Relaxed point defects in BiSb3Te6 (R-3m)

Each is one defect in a periodic cell, named by the atoms that it adds and removes. Nearby atoms may have rearranged, and its site needn't be the most stable one. Unless it was free, the lattice is the bulk crystal's, which may come from another functional.

Pb in place of one Bi atom (Bi11PbSb36Te72, charge -1), relaxed in r2SCAN+rVV10:
120
Lattice="-4.3143 -12.4543 10.3551 -12.9428 2.4909 10.3551 -12.9428 -2.4909 -10.3551" pbc="T T T"
Te -12.942 -2.496 -10.347
Te -15.049 -3.709 -6.596
Te -10.844 -3.712 -6.596
Te -15.042 -6.256 -3.754
Te -12.929 -2.481 -3.677
Te -17.252 -2.426 -3.748
Te -8.613 -2.427 -3.747
Sb -15.101 -8.715 -2.003
Bi -17.242 -4.977 -2.02
Sb -12.951 -4.995 -1.985
Bi -8.652 -4.983 -2.02
Sb -19.412 -1.252 -1.997
Sb -10.787 -1.252 -1.986
Sb -6.495 -1.253 -1.991
Sb -15.113 -1.249 -1.983
Te -19.416 -11.211 0.006
Te -15.104 -11.212 0.003
Te -21.57 -7.468 0.006
Te -17.262 -7.478 -0.006
Te -12.945 -7.473 0
Te -23.73 -3.737 0.005
Te -19.419 -3.738 -0.002
Te -15.111 -3.745 -0.03
Te -10.775 -3.746 -0.027
Te -6.472 -3.74 0.01
Te -21.574 -0.001 0.007
Te -17.25 0 0.013
Te -8.634 -0.005 0.027
Te -4.312 -0.004 0.015
Sb -19.394 -13.695 2.007
Sb -15.101 -13.699 2.009
Bi -17.249 -9.954 2.041
Sb -21.561 -9.94 2.007
Sb -12.93 -9.946 2.003
Sb -23.709 -6.221 2.008
Sb -19.403 -6.218 2.007
Sb -15.05 -6.215 2.037
Sb -10.811 -6.214 2.037
Sb -6.466 -6.225 2.003
Sb -25.877 -2.477 2.005
Bi -21.564 -2.488 2.043
Sb -17.224 -2.452 2.036
Sb -8.642 -2.45 2.043
Bi -4.312 -2.491 2.044
Pb -12.932 -2.481 2.08
Te -21.58 -12.457 3.696
Te -12.955 -12.464 3.694
Te -25.896 -4.99 3.701
Te -17.255 -4.983 3.701
Te -8.653 -4.991 3.705
Te -17.264 -12.514 3.761
Te -23.676 -8.687 3.76
Te -19.47 -8.685 3.757
Te -15.05 -8.697 3.757
Te -10.848 -8.705 3.754
Te -6.43 -8.696 3.758
Te -12.952 -5.099 3.794
Te -4.337 -5.052 3.763
Te -21.568 -5.044 3.763
Te -19.368 -1.221 3.759
Te -15.209 -1.194 3.796
Te -10.687 -1.19 3.811
Te -6.528 -1.224 3.766
Te -23.666 -11.23 6.606
Te -19.467 -11.23 6.603
Te -15.038 -11.23 6.613
Te -10.841 -11.235 6.617
Te -25.874 -7.41 6.602
Te -17.242 -7.405 6.607
Te -8.63 -7.417 6.608
Te -23.775 -3.77 6.601
Te -19.346 -3.761 6.605
Te -15.149 -3.761 6.609
Te -10.731 -3.766 6.603
Te -6.529 -3.771 6.602
Te -12.933 0.059 6.601
Te -21.559 -7.468 6.668
Te -12.937 -7.485 6.686
Te -4.307 -7.469 6.672
Te -17.261 0.016 6.686
Te -8.602 0.012 6.674
Bi -25.889 -9.967 8.324
Bi -17.267 -9.988 8.339
Bi -8.639 -9.969 8.326
Bi -12.953 -2.505 8.318
Sb -21.576 -9.982 8.359
Sb -12.962 -9.979 8.366
Sb -4.326 -9.984 8.363
Sb -23.742 -6.225 8.356
Sb -19.412 -6.231 8.355
Sb -15.136 -6.24 8.36
Sb -10.79 -6.231 8.351
Sb -6.487 -6.216 8.358
Sb -17.289 -2.519 8.361
Sb -8.621 -2.513 8.358
Sb -15.106 1.237 8.356
Sb -10.802 1.236 8.358
Te -17.257 -12.439 10.334
Te -23.729 -8.722 10.356
Te -19.416 -8.713 10.357
Te -15.102 -8.712 10.366
Te -10.783 -8.718 10.37
Te -21.571 -4.987 10.353
Te -17.259 -4.981 10.367
Te -12.942 -4.974 10.369
Te -15.097 -1.252 10.367
Sb -23.705 -11.208 12.363
Sb -19.423 -11.234 12.395
Sb -15.075 -11.239 12.398
Sb -10.787 -11.208 12.368
Bi -21.565 -7.468 12.393
Sb -17.252 -7.467 12.357
Bi -12.941 -7.469 12.399
Sb -15.106 -3.738 12.372
Te -21.589 -10.019 14.116
Te -17.271 -9.977 14.062
Te -12.947 -10.021 14.12
Te -15.166 -6.209 14.117
Te -19.356 -8.745 16.968
Te -15.149 -8.748 16.963

One interstitial H atom (Bi6HSb18Te36, charge -1), loosely relaxed in r2SCAN+rVV10:
61
Lattice="-4.3143 -2.4909 -10.3551 8.6286 4.9817 -10.3551 0 -14.9451 0" pbc="T T T"
Bi 4.32 -7.43 -18.69
Sb 4.289 -0.011 -18.556
H 4.403 -12.283 -18.329
Te 2.129 -6.168 -17.004
Te 4.32 -2.476 -17.045
Te 2.125 1.216 -16.84
Te 4.245 -9.825 -16.684
Te 6.531 -8.711 -14.187
Te 4.24 -12.492 -14.107
Te -0.009 -12.374 -14.069
Te 0.065 -5.007 -14.084
Te 4.325 -4.909 -14.078
Te 2.211 -1.305 -14.066
Te 6.424 -1.317 -14.067
Te 2.075 -8.723 -14.05
Sb 6.561 3.785 -12.47
Bi 0.011 -14.931 -12.364
Bi 4.347 -7.453 -12.394
Sb -2.163 -3.68 -12.446
Sb 4.336 0.014 -12.375
Sb -2.149 -11.265 -12.305
Sb 2.197 -11.196 -12.344
Sb -0.025 -7.458 -12.343
Sb 6.474 -3.772 -12.329
Sb 2.108 -3.717 -12.305
Te -2.175 -13.737 -10.366
Te 0.01 -9.964 -10.351
Te -4.304 -9.946 -10.351
Te 2.17 -6.225 -10.351
Te -0.049 -2.486 -10.374
Te 4.314 -2.483 -10.353
Te 6.506 1.288 -10.351
Te 4.385 -9.954 -10.346
Te 6.521 -6.273 -10.342
Te -2.182 -6.169 -10.336
Te 2.159 1.242 -10.35
Bi 4.276 -12.474 -8.351
Sb 2.15 -8.765 -8.417
Sb -2.116 -8.698 -8.407
Sb 4.35 -4.97 -8.409
Sb 6.409 -1.237 -8.419
Sb -0.044 -12.512 -8.323
Bi 0.025 -4.99 -8.335
Sb 2.085 -1.262 -8.323
Sb 6.529 -8.748 -8.113
Sb -2.61 -16.428 -7.991
Te 4.339 -7.475 -6.681
Te 2.096 -11.167 -6.641
Te -2.088 -11.132 -6.617
Te 0.041 -7.526 -6.641
Te 2.257 -3.718 -6.619
Te 4.311 -0.071 -6.635
Te 0.049 0.02 -6.625
Te -2.129 -3.857 -6.386
Te 0.023 -2.448 -3.847
Te 2.175 1.255 -3.818
Te 0.014 -9.906 -3.719
Te 2.223 -6.26 -3.723
Sb 0.057 -12.478 -2.073
Bi 0.025 -4.967 -2.054
Te -0.014 -0.026 -0.373

One interstitial H atom (Bi12HSb36Te72, charge +1), relaxed in r2SCAN+rVV10:
121
Lattice="-4.3143 -12.4543 10.3551 -12.9428 2.4909 10.3551 -12.9428 -2.4909 -10.3551" pbc="T T T"
Te -12.939 -2.491 -10.35
Te -15.049 -3.712 -6.604
Te -10.848 -3.702 -6.596
Te -15.043 -6.255 -3.759
Te -17.249 -2.425 -3.755
Te -8.625 -2.425 -3.766
Te -12.932 -2.484 -3.694
Sb -15.102 -8.718 -2.005
Bi -17.264 -4.989 -2.038
Sb -12.962 -5.006 -2.006
Bi -8.637 -4.986 -2.048
Sb -15.124 -1.252 -1.999
Sb -10.795 -1.279 -1.998
Sb -6.5 -1.259 -2.002
Sb -19.412 -1.242 -2.013
Te -15.103 -11.207 0.008
Te -21.569 -7.469 0.001
Te -17.258 -7.467 0.008
Te -12.946 -7.47 -0.005
Te -23.719 -3.737 0.009
Te -19.413 -3.736 0.011
Te -15.103 -3.73 -0.003
Te -10.792 -3.736 -0.006
Te -6.475 -3.736 -0.003
Te -12.944 -0.001 -0.008
Te -8.634 -0.001 -0.007
Te -4.319 -0.001 -0.003
Sb -21.73 -10.06 1.841
Sb -19.4 -13.706 2.003
Sb -15.097 -13.695 2.007
Sb -12.927 -9.947 1.997
Sb -19.381 -6.197 1.999
Sb -15.077 -6.224 2.005
Sb -10.794 -6.227 2.011
Sb -6.448 -6.225 2.003
Sb -25.866 -2.465 2.001
Bi -21.562 -2.459 2.038
Sb -17.242 -2.455 1.996
Bi -12.94 -2.484 2.038
Sb -8.628 -2.483 1.993
Bi -4.306 -2.482 2.033
Bi -17.234 -9.959 2.052
Sb -23.658 -6.201 2.063
Te -21.614 -12.476 3.664
Te -12.947 -12.456 3.687
Te -23.687 -8.717 3.733
Te -6.426 -8.692 3.747
Te -25.898 -4.982 3.694
Te -17.26 -4.98 3.698
Te -8.642 -4.994 3.686
Te -17.257 -12.52 3.76
Te -19.497 -8.693 3.756
Te -15.042 -8.683 3.761
Te -10.842 -8.686 3.752
Te -21.575 -5.032 3.771
Te -12.948 -5.044 3.754
Te -4.318 -5.042 3.757
Te -19.363 -1.212 3.757
Te -15.161 -1.216 3.752
Te -10.741 -1.224 3.751
Te -6.54 -1.244 3.767
H -18.377 -8.062 5.128
Te -23.67 -11.239 6.598
Te -19.471 -11.232 6.588
Te -15.051 -11.242 6.584
Te -10.829 -11.246 6.589
Te -25.886 -7.407 6.602
Te -17.215 -7.388 6.615
Te -8.602 -7.41 6.585
Te -23.785 -3.764 6.6
Te -19.354 -3.762 6.596
Te -15.124 -3.76 6.637
Te -10.715 -3.753 6.595
Te -6.517 -3.764 6.606
Te -12.93 0.08 6.594
Te -21.571 -7.469 6.654
Te -4.299 -7.47 6.671
Te -12.914 -7.445 6.68
Te -17.245 0.009 6.668
Te -8.613 0.002 6.673
Bi -25.887 -9.964 8.314
Sb -21.586 -9.977 8.345
Bi -17.292 -9.968 8.317
Sb -13.008 -10.026 8.275
Bi -8.62 -9.98 8.298
Sb -19.432 -6.227 8.34
Sb -10.742 -6.207 8.312
Bi -12.933 -2.458 8.311
Sb -4.324 -9.99 8.352
Sb -23.757 -6.223 8.354
Sb -6.482 -6.231 8.359
Sb -17.26 -2.508 8.356
Sb -8.631 -2.513 8.359
Sb -15.104 1.236 8.357
Sb -10.795 1.245 8.36
Sb -14.974 -6.155 8.49
Te -21.564 -4.981 10.344
Te -12.935 -4.982 10.329
Te -21.57 -12.453 10.352
Te -25.882 -12.45 10.358
Te -23.729 -8.715 10.355
Te -19.419 -8.718 10.351
Te -15.093 -8.729 10.355
Te -10.796 -8.722 10.396
Te -6.471 -8.725 10.352
Te -17.257 -4.979 10.361
Te -15.097 -1.246 10.359
Sb -17.254 -7.458 12.35
Sb -10.807 -11.262 12.382
Sb -23.703 -11.199 12.361
Sb -19.413 -11.201 12.357
Sb -15.085 -11.215 12.359
Bi -21.568 -7.465 12.392
Bi -12.988 -7.472 12.432
Sb -15.116 -3.727 12.376
Te -17.27 -9.974 14.042
Te -21.574 -10.022 14.112
Te -12.965 -10.037 14.12
Te -15.188 -6.196 14.129
Te -19.354 -8.752 16.954
Te -15.148 -8.744 16.963

One interstitial H atom (Bi12HSb36Te72, atomic moments summing to 0.5 μB), relaxed in r2SCAN+rVV10:
121
Lattice="-4.3143 -12.4543 10.3551 -12.9428 2.4909 10.3551 -12.9428 -2.4909 -10.3551" pbc="T T T"
Te -12.942 -2.493 -10.349
Te -15.059 -3.703 -6.602
Te -10.847 -3.703 -6.581
Te -15.05 -6.253 -3.757
Te -8.618 -2.431 -3.775
Te -12.952 -2.495 -3.699
Te -17.259 -2.43 -3.747
Sb -15.106 -8.72 -2.002
Bi -17.267 -4.993 -2.032
Sb -12.957 -5.001 -2.013
Bi -8.635 -4.982 -2.048
Sb -15.123 -1.255 -1.998
Sb -19.418 -1.247 -2.002
Sb -10.788 -1.241 -2.035
Sb -6.496 -1.25 -2.016
Te -15.114 -11.206 0.013
Te -21.563 -7.467 0.011
Te -17.265 -7.477 0.007
Te -12.943 -7.478 -0.005
Te -23.719 -3.73 0.02
Te -19.413 -3.742 0.025
Te -15.1 -3.735 -0.005
Te -10.79 -3.741 -0.014
Te -6.475 -3.733 -0.003
Te -21.573 0.002 0.013
Te -8.642 -0.008 -0.023
Te -4.322 -0.007 -0.01
Sb -21.661 -10.023 1.909
Sb -19.405 -13.702 1.995
Sb -15.105 -13.701 2.015
Sb -12.933 -9.951 1.997
Sb -23.715 -6.23 2.015
Sb -19.417 -6.199 2.029
Sb -15.087 -6.227 1.997
Sb -10.786 -6.222 2
Sb -6.444 -6.222 2.002
Sb -25.871 -2.469 2.015
Sb -17.243 -2.456 1.992
Bi -12.932 -2.479 2.028
Sb -8.625 -2.476 1.984
Bi -4.309 -2.487 2.035
Bi -17.258 -9.961 2.059
Bi -21.566 -2.484 2.062
Te -21.608 -12.47 3.658
Te -12.959 -12.46 3.698
Te -23.681 -8.706 3.74
Te -10.85 -8.695 3.746
Te -6.417 -8.691 3.749
Te -25.89 -4.981 3.704
Te -17.249 -4.972 3.692
Te -12.953 -5.043 3.736
Te -8.641 -4.986 3.682
Te -15.149 -1.215 3.745
Te -10.734 -1.221 3.748
Te -6.542 -1.229 3.75
Te -17.281 -12.527 3.76
Te -19.532 -8.719 3.791
Te -15.054 -8.69 3.757
Te -21.565 -5.029 3.783
Te -4.326 -5.042 3.763
Te -19.354 -1.212 3.763
H -18.374 -8.026 5.149
Te -15.058 -11.256 6.564
Te -23.673 -11.235 6.615
Te -19.476 -11.237 6.593
Te -10.844 -11.24 6.588
Te -25.876 -7.413 6.608
Te -17.178 -7.376 6.583
Te -8.617 -7.411 6.588
Te -23.777 -3.764 6.591
Te -19.343 -3.752 6.601
Te -15.13 -3.759 6.637
Te -10.717 -3.754 6.604
Te -6.526 -3.766 6.61
Te -12.923 0.066 6.607
Te -21.56 -7.462 6.659
Te -4.308 -7.471 6.673
Te -12.918 -7.447 6.684
Te -17.236 0.003 6.665
Te -8.62 0.003 6.678
Bi -25.896 -9.97 8.328
Bi -17.252 -9.982 8.285
Bi -8.636 -9.979 8.302
Sb -19.415 -6.223 8.335
Sb -10.762 -6.223 8.334
Bi -12.932 -2.477 8.329
Sb -21.579 -9.976 8.355
Sb -12.937 -9.974 8.353
Sb -4.328 -9.99 8.357
Sb -23.752 -6.22 8.356
Sb -15.023 -6.175 8.447
Sb -6.494 -6.232 8.362
Sb -17.257 -2.503 8.365
Sb -8.638 -2.519 8.367
Sb -15.098 1.245 8.354
Sb -10.799 1.241 8.37
Te -17.26 -12.447 10.331
Te -10.831 -8.751 10.313
Te -19.404 -8.714 10.348
Te -6.483 -8.727 10.345
Te -21.553 -4.986 10.338
Te -21.573 -12.448 10.356
Te -23.73 -8.712 10.359
Te -15.1 -8.725 10.355
Te -17.243 -4.974 10.37
Te -12.906 -4.961 10.395
Te -15.091 -1.241 10.367
Sb -23.713 -11.205 12.365
Sb -19.414 -11.198 12.355
Sb -15.081 -11.209 12.351
Sb -10.807 -11.235 12.352
Bi -21.558 -7.465 12.388
Sb -17.24 -7.456 12.351
Bi -12.953 -7.474 12.41
Sb -15.105 -3.73 12.378
Te -17.261 -9.972 14.038
Te -21.579 -10.024 14.109
Te -12.962 -10.041 14.111
Te -15.16 -6.206 14.123
Te -15.145 -8.75 16.966
Te -19.35 -8.748 16.953

One interstitial F atom (Bi6FSb18Te36, charge +1), loosely relaxed in r2SCAN+rVV10:
61
Lattice="-4.3141 -2.4908 -10.3688 8.6282 4.9815 -10.3688 0 -14.9446 0" pbc="T T T"
Sb 4.33 0.065 -18.751
Bi 4.239 -7.548 -18.52
F 2.333 -5.266 -18.003
Te 4.296 -2.448 -17.147
Te 4.38 -10.106 -17.027
Te 2.218 1.28 -17.002
Te 2.098 -6.877 -16.257
Te 6.526 -8.623 -14.182
Te 0.011 -12.417 -14.09
Te 2.09 -8.788 -14.15
Te -0.007 -4.949 -14.079
Te 4.332 -4.897 -14.126
Te 2.191 -1.267 -14.122
Te 6.426 -1.271 -14.149
Te 4.291 2.467 -14.066
Sb 6.5 -11.099 -12.507
Sb -2.128 -11.148 -12.39
Sb -0.001 -7.422 -12.38
Bi 4.349 -7.414 -12.385
Sb -2.149 -3.68 -12.42
Sb 2.201 -3.69 -12.392
Sb 6.481 -3.683 -12.364
Sb 4.352 -0.056 -12.39
Bi -0.04 -0.039 -12.403
Sb 2.17 -11.431 -12.262
Te 6.49 1.447 -10.501
Te 0.002 -9.952 -10.393
Te 4.323 -9.959 -10.367
Te -2.141 -6.188 -10.396
Te 6.468 -6.206 -10.361
Te 0.011 -2.49 -10.404
Te 4.317 -2.483 -10.395
Te 2.149 1.237 -10.401
Te -2.231 -13.636 -10.307
Te 2.244 -6.159 -10.278
Sb 6.5 -0.971 -8.679
Sb 6.479 -8.767 -8.437
Sb -2.175 -8.707 -8.431
Sb 2.104 -8.741 -8.42
Sb -2.142 -1.259 -8.441
Sb -0.043 -12.424 -8.347
Bi 4.291 -12.428 -8.301
Bi -0.025 -5.005 -8.329
Sb 2.193 -1.314 -8.288
Sb 4.33 -5.094 -8.13
Te 0.021 -14.922 -6.689
Te 4.275 -7.581 -6.666
Te 4.383 -0.085 -6.671
Te -2.107 -11.138 -6.629
Te 2.095 -11.15 -6.615
Te -0.016 -7.534 -6.648
Te -2.203 -3.687 -6.627
Te 2.182 -3.715 -6.554
Te 2.092 -13.699 -3.779
Te -0.001 -2.375 -3.822
Te 0.012 -9.899 -3.7
Te 2.233 -6.204 -3.746
Sb -0.004 -12.385 -2.017
Bi -0.007 -4.939 -2.049
Te 0.008 -7.432 -0.052
Te 0.002 -14.898 -0.035

One interstitial F atom (Bi6FSb18Te36, atomic moments summing to 0.6 μB), loosely relaxed in r2SCAN+rVV10:
61
Lattice="-4.3141 -2.4908 -10.3688 8.6282 4.9815 -10.3688 0 -14.9446 0" pbc="T T T"
Sb 4.332 0.069 -18.748
Bi 4.213 -7.489 -18.532
F 2.374 -5.26 -18.13
Te 4.285 -2.443 -17.153
Te 4.371 -10.074 -17.051
Te 2.216 -13.659 -16.999
Te 2.062 -6.887 -16.311
Te 6.525 -8.616 -14.187
Te 4.288 -12.453 -14.068
Te 0.02 -12.419 -14.092
Te 2.089 -8.872 -14.064
Te -0.004 -4.987 -14.073
Te 4.305 -4.912 -14.13
Te 2.195 -1.268 -14.104
Te 6.411 -1.255 -14.136
Sb 6.506 -11.093 -12.512
Bi -0.024 -14.95 -12.374
Sb -2.128 -11.146 -12.401
Bi 4.34 -7.431 -12.377
Sb -2.134 -3.685 -12.42
Sb 2.19 -3.701 -12.39
Sb 6.477 -3.683 -12.381
Sb 4.339 -0.027 -12.372
Sb 2.174 -11.322 -12.291
Sb 0.026 -7.456 -12.329
Te 6.491 1.482 -10.522
Te -0.01 -9.982 -10.37
Te 4.317 -9.967 -10.366
Te -2.146 -6.199 -10.383
Te 6.465 -6.201 -10.36
Te 0.008 -2.508 -10.396
Te 4.318 -2.494 -10.403
Te -2.221 -13.637 -10.322
Te 2.208 -6.205 -10.304
Te 2.146 1.201 -10.318
Sb 6.498 -0.954 -8.722
Sb 6.484 -8.755 -8.44
Sb -2.171 -8.698 -8.421
Sb 2.101 -8.748 -8.407
Sb 2.186 -1.258 -8.36
Sb -2.144 -1.244 -8.438
Sb -0.042 -12.445 -8.326
Bi 4.279 -12.441 -8.299
Bi 0.002 -4.986 -8.318
Sb 4.345 -5.061 -8.071
Te 4.279 -7.599 -6.669
Te 4.396 -0.114 -6.699
Te 0.018 0.002 -6.674
Te 2.092 -11.184 -6.59
Te -2.126 -11.135 -6.612
Te -0.015 -7.538 -6.64
Te -2.204 -3.68 -6.627
Te 2.186 -3.721 -6.541
Te 2.114 -13.701 -3.768
Te 2.242 -6.22 -3.752
Te 0.009 -2.377 -3.822
Te 0.005 -9.907 -3.71
Bi 0.014 -4.932 -2.056
Sb 0.001 -12.385 -2.013
Te 0.024 -7.435 -0.082
Te 0.006 -14.893 -0.045

One interstitial F atom (Bi12FSb36Te72, charge -1), relaxed in r2SCAN+rVV10:
121
Lattice="-4.3141 -12.4538 10.3688 -12.9424 2.4908 10.3688 -12.9424 -2.4908 -10.3688" pbc="T T T"
Te -15.041 -3.702 -6.595
Te -10.825 -3.488 -6.468
Te -15.062 -6.222 -3.716
Te -12.94 -2.458 -3.668
Te -17.265 -2.413 -3.707
Te -8.604 -2.41 -3.721
Sb -15.113 -8.728 -2.001
Bi -17.303 -4.981 -2
Sb -12.955 -5.001 -1.994
Bi -8.636 -4.997 -2.03
Sb -19.432 -1.257 -1.958
Sb -15.125 -1.246 -1.977
Sb -10.785 -1.236 -1.977
Sb -6.48 -1.243 -1.97
Te -19.409 -11.206 0.032
Te -15.089 -11.18 0.001
Te -17.229 -7.474 -0.001
Te -12.928 -7.461 0
Te -8.633 -7.474 0.01
Te -21.592 -7.438 0.049
Te -15.093 -3.73 0.018
Te -10.777 -3.728 0.016
Te -6.474 -3.733 0.029
Te -17.263 -0.003 0.032
Te -12.936 0.006 0.026
Te -8.629 0.006 0.03
Te -4.302 0.005 0.032
Te -19.455 -3.731 0.066
Te -25.864 -0.033 0.054
Te -21.59 -0.037 0.066
Sb -19.373 -13.688 2.001
Sb -15.103 -13.643 2.043
Sb -21.547 -9.929 1.997
Bi -17.238 -9.947 2.049
Sb -12.924 -9.931 2.013
Sb -19.368 -6.249 2.038
Sb -15.062 -6.219 2.013
Sb -10.778 -6.219 2.008
Sb -6.47 -6.229 2.028
Sb -17.261 -2.475 2.008
Sb -8.612 -2.46 2.028
Bi -4.286 -2.495 2.047
Bi -12.934 -2.476 2.057
Bi -21.653 -2.533 2.216
Sb -23.695 -6.106 2.254
Sb -25.773 -2.511 2.257
F -23.718 -3.729 2.849
Te -21.571 -12.453 3.697
Te -12.941 -12.426 3.711
Te -17.24 -4.995 3.707
Te -8.637 -4.985 3.716
Te -17.274 -12.475 3.78
Te -23.673 -8.683 3.767
Te -19.456 -8.718 3.772
Te -15.037 -8.678 3.771
Te -10.843 -8.683 3.767
Te -6.431 -8.692 3.783
Te -26.083 -5.094 3.831
Te -4.346 -5.056 3.773
Te -12.941 -5.043 3.77
Te -19.368 -1.217 3.766
Te -15.162 -1.22 3.773
Te -10.735 -1.215 3.784
Te -6.517 -1.22 3.772
Te -21.38 -5.14 3.898
Te -19.467 -11.234 6.638
Te -15.03 -11.225 6.633
Te -10.824 -11.227 6.647
Te -25.873 -7.447 6.648
Te -17.239 -7.405 6.636
Te -8.627 -7.398 6.65
Te -23.776 -3.762 6.603
Te -15.162 -3.772 6.635
Te -10.718 -3.774 6.617
Te -6.494 -3.782 6.616
Te -12.946 0.076 6.615
Te -23.671 -11.259 6.656
Te -21.566 -7.493 6.691
Te -12.924 -7.453 6.716
Te -4.317 -7.473 6.716
Te -19.323 -3.75 6.655
Te -17.232 0.012 6.727
Te -8.606 0.014 6.674
Bi -17.265 -9.961 8.345
Bi -12.928 -2.484 8.337
Bi -25.907 -10.009 8.366
Sb -21.591 -9.987 8.386
Sb -12.948 -9.97 8.388
Bi -8.622 -9.959 8.356
Sb -4.299 -10.014 8.392
Sb -23.753 -6.236 8.367
Sb -19.405 -6.234 8.37
Sb -15.099 -6.2 8.414
Sb -10.782 -6.21 8.419
Sb -6.505 -6.193 8.394
Sb -17.224 -2.502 8.424
Sb -8.674 -2.486 8.383
Sb -15.084 1.24 8.416
Sb -10.804 1.202 8.378
Te -10.762 -1.229 10.198
Te -23.728 -8.716 10.384
Te -19.42 -8.724 10.388
Te -15.1 -8.717 10.398
Te -10.784 -8.711 10.392
Te -17.288 -5 10.372
Te -12.927 -4.947 10.404
Te -15.054 -1.237 10.413
Sb -23.721 -11.217 12.377
Sb -19.41 -11.204 12.402
Sb -15.069 -11.201 12.4
Sb -10.774 -11.197 12.409
Bi -21.566 -7.472 12.425
Sb -17.26 -7.464 12.398
Bi -12.934 -7.438 12.412
Sb -15.149 -3.758 12.401
Te -21.577 -10.027 14.14
Te -17.265 -9.965 14.09
Te -12.941 -10.007 14.142
Te -15.181 -6.213 14.14
Te -19.345 -8.748 17.017
Te -15.151 -8.715 16.979

One interstitial Ag atom (AgBi6Sb18Te36, charge +1), relaxed in r2SCAN+rVV10:
61
Lattice="-4.3141 -2.4908 -10.3688 8.6282 4.9815 -10.3688 0 -14.9446 0" pbc="T T T"
Sb 4.344 -0.042 -18.777
Bi 4.286 -7.485 -18.679
Te 4.329 -2.509 -17.074
Te 2.237 1.276 -17.051
Te 4.303 -10.041 -16.992
Te 2.101 -6.198 -16.993
Te -0.018 -12.389 -14.076
Te 2.107 -8.767 -14.142
Te 6.533 -8.755 -14.136
Te -0.005 -5.006 -14.052
Te 4.303 -4.923 -14.133
Te 2.209 -1.317 -14.077
Te 6.417 -1.291 -14.149
Te 4.31 2.473 -14.074
Sb 2.194 -11.197 -12.372
Sb 0.023 -7.505 -12.397
Bi 4.328 -7.463 -12.443
Sb 6.465 -3.721 -12.403
Sb 4.35 -0.003 -12.37
Sb 6.513 3.746 -12.413
Sb -2.167 -11.196 -12.332
Sb -2.15 -3.79 -12.349
Sb 2.175 -3.772 -12.331
Bi -0.018 -0.019 -12.284
Te -2.177 -13.707 -10.356
Te 0.004 -9.985 -10.38
Te 4.321 -9.962 -10.396
Te -2.148 -6.261 -10.377
Te 2.158 -6.242 -10.377
Te 6.461 -6.226 -10.375
Te -0.005 -2.527 -10.363
Te 4.312 -2.499 -10.378
Te 2.159 1.231 -10.377
Te 6.491 1.219 -10.394
Bi 4.332 2.483 -8.467
Sb -0.034 -12.485 -8.381
Sb -2.148 -8.763 -8.36
Sb 2.14 -8.71 -8.424
Sb 6.465 -8.696 -8.413
Sb 2.129 -1.281 -8.392
Sb 6.477 -1.285 -8.424
Bi -0.011 -5.022 -8.312
Sb 4.293 -4.977 -8.348
Sb -2.197 -1.282 -8.346
Te 2.105 -11.163 -6.678
Te 4.322 -7.476 -6.7
Te 4.336 -0.087 -6.675
Te 0.01 -0.013 -6.683
Te -2.099 -11.197 -6.611
Te 0.011 -7.561 -6.629
Te -2.213 -3.73 -6.62
Te 2.207 -3.715 -6.612
Ag 4.316 2.481 -5.189
Te 2.216 -6.288 -3.759
Te 0.01 -2.445 -3.77
Te -0.017 -9.979 -3.684
Te 2.079 1.185 -3.701
Bi 0.028 -4.998 -2.077
Sb -0.028 -12.44 -1.969
Te 0 -7.486 -0.01
Te 0.001 -0.015 -0.008

One interstitial Ag atom (AgBi6Sb18Te36, charge -1), relaxed in r2SCAN+rVV10:
61
Lattice="-4.3141 -2.4908 -10.3688 8.6282 4.9815 -10.3688 0 -14.9446 0" pbc="T T T"
Sb 4.359 -0.024 -18.754
Bi 4.264 -7.464 -18.664
Te 4.309 -10.015 -16.963
Te 4.31 -2.493 -17.011
Te 2.21 1.276 -17.038
Te 2.077 -6.174 -16.933
Te 2.133 -8.729 -14.18
Te 4.308 -4.885 -14.174
Te 6.443 -1.266 -14.18
Te -0.019 -12.414 -14.06
Te 6.524 -8.737 -14.147
Te 0.006 -4.971 -14.105
Te 2.177 -1.29 -14.059
Te 4.323 2.496 -14.079
Sb 0.026 -7.457 -12.452
Sb 2.179 -11.187 -12.385
Bi 4.337 -7.425 -12.444
Sb -2.161 -3.784 -12.361
Sb 6.493 -3.72 -12.445
Sb 4.338 0.007 -12.392
Sb 6.502 3.754 -12.384
Sb -2.156 -11.152 -12.312
Sb 2.202 -3.764 -12.307
Bi -0.032 -14.96 -12.24
Te 2.158 -13.696 -10.37
Te 0.007 -9.968 -10.374
Te 4.328 -9.919 -10.413
Te -2.14 -6.252 -10.372
Te 2.157 -6.225 -10.372
Te 6.455 -6.197 -10.369
Te 4.309 -2.483 -10.37
Te 6.513 1.231 -10.416
Te -2.198 -13.683 -10.326
Te -0.012 -2.533 -10.327
Bi 4.348 2.509 -8.499
Sb -0.022 -12.459 -8.353
Sb 2.112 -8.688 -8.438
Sb 6.477 -8.664 -8.378
Sb -2.186 -1.263 -8.36
Sb 2.136 -1.263 -8.354
Sb 6.471 -1.301 -8.435
Sb -2.178 -8.732 -8.296
Bi -0.021 -5.027 -8.296
Sb 4.288 -4.994 -8.292
Te -0.006 -14.946 -6.664
Te 2.138 -11.161 -6.682
Te 4.337 -0.038 -6.682
Te -2.127 -11.184 -6.563
Te 0.007 -7.567 -6.566
Te 4.308 -7.48 -6.638
Te -2.209 -3.715 -6.594
Te 2.182 -3.721 -6.561
Ag 4.317 2.491 -5.189
Te 2.236 -6.277 -3.811
Te 0.009 -2.434 -3.778
Te 2.105 -13.727 -3.701
Te 0.008 -9.958 -3.733
Bi 0.051 -4.986 -2.078
Sb -0.044 -12.427 -1.99
Te 0.001 -14.941 -0.004
Te 0.001 -7.47 -0.003
